Relaxed crystal structures

Ti3AuN (Pm-3m), relaxed in revTPSS:
{"group": "Pm-3m", "cell": {"a": 4.105}, "sites": [["Ti", "3c", 0, 0.5, 0.5], ["Au", "1a", 0, 0, 0], ["N", "1b", 0.5, 0.5, 0.5]]}
